Relaxed surfaces of HgZn3O4 (Pmn21)

Miller indices refer to the conventional cell with roughly a = 6.8 Å, b = 5.9 Å, c = 5.5 Å. A slab's termination, or an adsorbate's site, needn't be the most stable one. Unless it was free, the lattice is the bulk crystal's, which may come from another functional.

A (010) slab (4 Hg, 16 O and 12 Zn atoms), relaxed in r2SCAN:
32
Lattice="5.4115 0 0 0 6.6775 0 0 0 23.88" pbc="T T F"
O 0.371 3.339 7.066
O 0.747 0 7.319
Hg 2.443 3.339 7.397
Zn 2.554 0 7.664
Zn 0.024 1.656 7.979
Zn 0.024 5.022 7.979
O 3.499 1.551 8.236
O 3.499 5.126 8.236
O 0.814 1.836 9.868
O 0.814 4.842 9.868
Zn 2.762 1.685 10.104
Zn 2.762 4.992 10.104
O 3.499 3.339 10.827
Hg 0.044 0 10.867
Zn 0.057 3.339 10.863
O 3.169 0 11.066
O 0.464 3.339 12.814
Zn 2.762 0 13.017
Hg 2.75 3.339 13.013
O 0.793 0 13.053
Zn 0.056 1.653 13.776
Zn 0.056 5.024 13.776
O 3.52 1.503 14.012
O 3.52 5.174 14.012
O 0.793 1.787 15.644
O 0.793 4.89 15.644
Zn 2.73 1.683 15.901
Zn 2.73 4.995 15.901
Zn 5.26 3.339 16.216
Hg 5.148 0 16.483
O 3.453 3.339 16.561
O 3.077 0 16.814

A (110) slab (6 Hg, 24 O and 18 Zn atoms), relaxed in r2SCAN:
48
Lattice="5.4115 0 0 0 8.8297 0 0 0 26.4928" pbc="T T F"
Hg 5.044 7.693 7.114
O 3.127 8.366 7.063
O 0.86 6.129 7.497
Zn 2.595 6.68 7.802
O 3.492 2.568 8.293
Zn 2.681 0.855 8.444
O 0.758 0.641 8.62
Zn 5.305 2.318 8.571
O 3.478 5.589 9.103
Zn 0.027 5.543 9.197
O 0.777 3.783 9.48
Zn 2.737 3.8 9.535
O 3.508 0.21 10.215
Zn 0.059 8.761 10.312
O 0.452 6.838 10.663
Hg 2.733 7.037 10.79
O 3.14 3.226 11.461
Hg 0.009 3.161 11.559
Zn 2.76 1.284 11.682
O 0.8 1.057 11.77
Zn 0.059 6.291 12.524
O 3.511 6.241 12.721
Zn 2.753 4.449 12.965
O 0.785 4.554 13.133
O 3.491 0.481 13.36
Zn 0.047 0.586 13.528
O 0.805 7.624 13.772
Zn 2.764 7.574 13.969
O 3.505 3.978 14.723
Zn 0.054 3.751 14.811
Hg 2.715 1.873 14.934
O 0.434 1.808 15.032
Hg 0.027 6.828 15.703
O 3.158 7.026 15.83
Zn 2.765 5.103 16.181
O 0.803 4.825 16.278
Zn 0.032 1.235 16.958
O 3.482 1.252 17.013
Zn 2.733 8.322 17.296
O 0.772 8.275 17.389
Zn 2.599 2.716 17.921
O 3.464 4.393 17.873
Zn 5.387 4.18 18.049
O 0.786 2.467 18.2
Zn 5.3 7.184 18.691
O 3.566 7.735 18.995
O 0.421 5.498 19.43
Hg 2.338 6.172 19.379

A (120) slab (8 Hg, 32 O and 24 Zn atoms), relaxed in r2SCAN:
64
Lattice="5.4115 0 0 0 14.5509 0 0 0 24.1793" pbc="T T F"
O 0.788 12.668 7.162
O 3.512 0.035 7.387
Zn 2.596 12.965 7.401
Zn 5.332 14.28 7.552
O 0.875 3.722 7.695
Hg 5.077 5.354 7.841
O 3.136 5.975 7.999
Zn 2.619 4.132 8.144
O 0.412 9.519 8.269
Zn 0.046 11.409 8.449
Hg 2.502 9.7 8.527
O 3.515 11.697 8.556
O 0.8 0.876 8.851
Zn 2.761 0.888 8.958
Zn 0.048 2.639 9.129
O 3.497 2.706 9.062
O 0.728 6.555 9.808
Zn 2.662 6.652 9.781
Zn 0.027 8.371 9.788
O 3.499 8.397 10.039
O 0.812 12.07 10.238
Zn 2.772 12.314 10.314
Hg 0.026 14.132 10.602
O 3.152 14.255 10.589
O 0.446 3.405 10.927
Hg 2.716 3.496 11.159
Zn 0.036 5.359 11.177
O 3.484 5.595 11.241
O 0.808 9.294 11.436
O 3.498 11.051 11.644
Zn 2.763 9.209 11.67
Zn 0.061 11.074 11.762
Zn 2.767 0.413 12.417
O 0.793 0.436 12.536
Zn 0.057 2.277 12.509
O 3.514 2.193 12.743
O 0.778 5.892 12.938
Zn 2.742 6.128 13.003
Hg 0.01 7.99 13.02
O 3.152 8.081 13.252
O 0.446 11.782 13.59
Hg 2.732 11.906 13.578
Zn 0.066 13.723 13.865
O 3.518 13.967 13.941
O 0.794 3.09 14.141
Zn 2.733 3.116 14.391
Zn 5.368 4.834 14.398
O 3.434 4.932 14.371
O 0.791 8.781 15.117
Zn 2.754 8.848 15.05
Zn 0.056 10.598 15.221
O 3.506 10.611 15.328
O 0.809 14.341 15.623
Zn 2.752 0.077 15.73
Hg 5.208 1.787 15.652
O 3.118 1.968 15.911
Zn 5.324 7.354 16.035
O 0.43 5.512 16.18
Hg 2.372 6.132 16.339
O 3.581 7.764 16.484
Zn 2.627 11.758 16.628
O 0.806 11.451 16.793
Zn 5.302 13.073 16.779
O 3.494 13.37 17.017
